Relaxed surfaces of TiNiSi (Pnma)

Miller indices refer to the conventional cell with roughly a = 6.1 Å, b = 3.6 Å, c = 7.0 Å. A slab's termination, or an adsorbate's site, needn't be the most stable one. Unless it was free, the lattice is the bulk crystal's, which may come from another functional.

A (101) slab with N added as an adsorbate (NNi16Si16Ti16), relaxed in r2SCAN with the first 24 atoms held:
49
Lattice="7.2835 0 0 0 9.2784 0 0 0 22.5652" pbc="T T F"
Si 0.91 6.858 6.059
Si 4.552 6.858 6.059
Ti 2.731 8.752 6.326
Ti 6.373 8.752 6.326
Ti 0.91 4.243 6.512
Ti 4.552 4.243 6.512
Si 0.91 1.141 7.031
Si 4.552 1.141 7.031
Ni 2.731 2.417 6.96
Ni 6.373 2.417 6.96
Ni 2.731 6.322 7.337
Ni 6.373 6.322 7.337
Ni 0.91 8.163 8.064
Ni 4.552 8.163 8.064
Si 2.731 4.198 8.302
Si 6.373 4.198 8.302
Ni 0.91 2.859 8.742
Ni 4.552 2.859 8.742
Ti 2.731 0.885 9.09
Ti 6.373 0.885 9.09
Ti 0.91 5.703 9.256
Ti 4.552 5.703 9.256
Si 2.731 7.601 9.318
Si 6.373 7.601 9.318
Si 0.91 1.684 10.73
Si 4.552 1.691 10.739
Ti 2.749 3.59 10.807
Ti 6.356 3.59 10.807
Ti 0.91 8.396 10.97
Ti 4.552 8.409 10.95
Ni 2.749 6.413 11.349
Ni 6.355 6.413 11.349
Si 0.91 5.128 11.678
Si 4.552 5.086 11.914
Ni 2.727 1.13 11.975
Ni 6.378 1.13 11.975
Ni 0.91 2.949 12.706
Ni 4.552 2.936 12.724
Si 2.748 8.194 12.972
Si 6.356 8.194 12.972
Ni 4.552 6.945 13.098
Ni 0.91 6.975 13.147
Ti 0.91 0.546 13.734
Ti 2.469 4.981 13.717
Ti 6.635 4.981 13.717
Ti 4.552 0.53 13.758
Si 2.736 2.373 13.984
Si 6.368 2.373 13.984
N 0.91 5.596 14.515

A (101) slab with N added as an adsorbate (NNi16Si16Ti16), relaxed in r2SCAN with the first 24 atoms held:
49
Lattice="7.2835 0 0 0 9.2784 0 0 0 22.5652" pbc="T T F"
Si 0.91 6.858 6.059
Si 4.552 6.858 6.059
Ti 2.731 8.752 6.326
Ti 6.373 8.752 6.326
Ti 0.91 4.243 6.512
Ti 4.552 4.243 6.512
Si 0.91 1.141 7.031
Si 4.552 1.141 7.031
Ni 2.731 2.417 6.96
Ni 6.373 2.417 6.96
Ni 2.731 6.322 7.337
Ni 6.373 6.322 7.337
Ni 0.91 8.163 8.064
Ni 4.552 8.163 8.064
Si 2.731 4.198 8.302
Si 6.373 4.198 8.302
Ni 0.91 2.859 8.742
Ni 4.552 2.859 8.742
Ti 2.731 0.885 9.09
Ti 6.373 0.885 9.09
Ti 0.91 5.703 9.256
Ti 4.552 5.703 9.256
Si 2.731 7.601 9.318
Si 6.373 7.601 9.318
Si 0.893 1.689 10.75
Si 4.569 1.689 10.75
Ti 2.731 3.567 10.808
Ti 6.373 3.582 10.798
Ti 0.884 8.413 10.974
Ti 4.578 8.413 10.974
Ni 2.731 6.388 11.297
Ni 6.373 6.41 11.329
Si 0.91 5.06 11.786
Si 4.553 5.06 11.786
Ni 2.731 1.147 11.96
Ni 6.373 1.08 12.022
Ni 0.881 2.916 12.744
Ni 4.582 2.916 12.744
Si 2.731 8.09 12.879
Si 6.373 8.203 13.032
Ni 0.883 6.865 13.112
Ni 4.58 6.865 13.112
Ti 6.373 5 13.562
Ti 2.731 5.16 13.61
Ti 1.178 0.5 13.961
Ti 4.285 0.5 13.961
Si 6.373 2.275 14.017
Si 2.731 2.645 14.005
N 2.731 1.137 14.937

A (210) slab with N added as an adsorbate (NNi16Si16Ti16), relaxed in r2SCAN with the first 24 atoms held:
49
Lattice="6.9667 0 0 0 9.5186 0 0 0 23.0623" pbc="T T F"
Si 0.864 0.338 6.062
Si 2.619 5.097 6.062
Ti 2.17 2.608 6.392
Ti 1.313 7.368 6.392
Ni 0.473 4.612 6.794
Ni 3.011 9.372 6.794
Ni 6.586 2.073 6.947
Ni 3.864 6.832 6.947
Si 4.35 1.63 7.259
Ti 4.761 4.168 7.251
Si 6.1 6.39 7.259
Ti 5.689 8.927 7.251
Si 0.829 3.152 8.506
Si 2.655 7.912 8.506
Ti 1.292 0.621 8.653
Ti 2.191 5.38 8.653
Ni 3.068 2.616 9
Ni 0.415 7.375 9
Ni 3.938 0.155 9.198
Ni 6.512 4.914 9.198
Ti 5.663 2.157 9.559
Ti 4.787 6.916 9.559
Si 4.295 4.39 9.767
Si 6.155 9.15 9.767
Si 2.658 1.178 10.826
Si 0.811 5.942 10.794
Ti 1.272 3.403 10.981
Ti 2.18 8.179 11.001
Ni 3.027 5.437 11.334
Ni 0.448 0.667 11.366
Ni 3.887 2.939 11.573
Ni 6.561 7.717 11.562
Ti 4.782 0.176 11.89
Ti 5.673 4.959 11.915
Si 4.323 7.178 12.038
Si 6.115 2.42 12.085
Si 2.59 4.038 13.174
Ti 1.247 6.202 13.326
Si 0.876 8.738 13.301
Ti 2.203 1.479 13.46
Ni 0.385 3.518 13.612
Ni 3.098 8.204 13.598
Ni 6.45 0.952 13.772
Ni 3.955 5.733 13.772
Ti 4.697 2.968 14.22
Ti 5.685 7.67 14.154
Si 6.101 5.217 14.519
Si 4.4 0.295 14.561
N 3.443 1.712 14.92

A (112) slab with N added as an adsorbate (NNi16Si16Ti16), relaxed in r2SCAN with the first 24 atoms held:
49
Lattice="7.1286 0 0 -3.4077 9.3669 0 0 0 22.9399" pbc="T T F"
Si -0.69 4.516 6.109
Si 2.117 2.12 6.182
Ni 0.675 6.32 6.357
Ti 4.068 3.755 6.507
Ti 2.565 8.438 6.67
Ni 1.495 0.069 6.815
Ni 4.091 1.122 6.834
Ti -0.43 2.075 7.013
Si 2.788 5.915 7.113
Ti -1.913 6.605 7.103
Si 0.051 8.346 7.105
Ni 1.349 4.043 7.227
Ni -1.044 4.305 8.421
Si 0.142 0.093 8.573
Si 4.683 2.501 8.576
Ti 2.205 1.711 8.806
Ti 0.744 6.35 8.774
Ni 3.449 7.255 9.022
Ni -1.253 8.355 9.065
Ti 1.389 9.303 9.237
Ti 3.343 4.594 9.318
Si 0.921 3.836 9.515
Si -1.7 6.185 9.647
Ni -0.482 2.032 9.692
Ni 4.208 2.169 10.765
Si 2.013 7.38 10.782
Si 2.802 0.357 10.924
Ti -3.034 8.959 11.132
Ti -1.081 4.231 11.166
Ni 1.577 5.212 11.336
Ni 3.986 6.303 11.402
Ti 1.508 2.484 11.632
Ti -0.428 7.211 11.645
Si 6.17 1.682 11.888
Si 3.577 4.11 11.896
Ni 1.358 9.243 12.012
Ni 2.342 0.102 13.202
Si 0.261 5.218 13.257
Ti 2.233 6.934 13.304
Si -2.479 7.599 13.318
Ti 4.195 2.15 13.581
Ni 2.126 4.058 13.589
Ni -0.352 3.061 13.685
Ti 4.911 5.018 13.898
Ti 6.759 0.355 13.96
Ni -0.386 7.192 14.075
Si 1.585 1.989 14.218
Si 0.971 8.98 14.298
N 5.133 3.345 14.631

A (112) slab with N added as an adsorbate (NNi16Si16Ti16), relaxed in r2SCAN with the first 24 atoms held:
49
Lattice="7.1286 0 0 -3.4077 9.3669 0 0 0 22.9399" pbc="T T F"
Si -0.69 4.516 6.109
Si 2.117 2.12 6.182
Ni 0.675 6.32 6.357
Ti 4.068 3.755 6.507
Ti 2.565 8.438 6.67
Ni 1.495 0.069 6.815
Ni 4.091 1.122 6.834
Ti -0.43 2.075 7.013
Si 2.788 5.915 7.113
Ti -1.913 6.605 7.103
Si 0.051 8.346 7.105
Ni 1.349 4.043 7.227
Ni -1.044 4.305 8.421
Si 0.142 0.093 8.573
Si 4.683 2.501 8.576
Ti 2.205 1.711 8.806
Ti 0.744 6.35 8.774
Ni 3.449 7.255 9.022
Ni -1.253 8.355 9.065
Ti 1.389 9.303 9.237
Ti 3.343 4.594 9.318
Si 0.921 3.836 9.515
Si -1.7 6.185 9.647
Ni -0.482 2.032 9.692
Ni 4.205 2.167 10.751
Si 2.012 7.364 10.793
Si 2.803 0.347 10.914
Ti -3.04 8.962 11.114
Ti -1.075 4.253 11.213
Ni 1.576 5.195 11.374
Ni 3.997 6.296 11.418
Ti 1.533 2.474 11.616
Ti -0.436 7.2 11.658
Si 6.163 1.677 11.857
Si 3.584 4.088 11.893
Ni 1.355 9.236 12.017
Ni 2.384 0.128 13.177
Si 0.276 5.244 13.328
Ti 2.25 6.94 13.343
Si -2.488 7.682 13.331
Ni -0.254 3.105 13.536
Ti 4.249 2.113 13.567
Ni 2.225 4.116 13.64
Ti 4.887 5.185 13.751
Ti 6.721 0.488 14.026
Ni -0.43 7.196 14.142
Si 1.669 2.032 14.21
Si 0.923 8.943 14.313
N 5.128 1.057 14.905
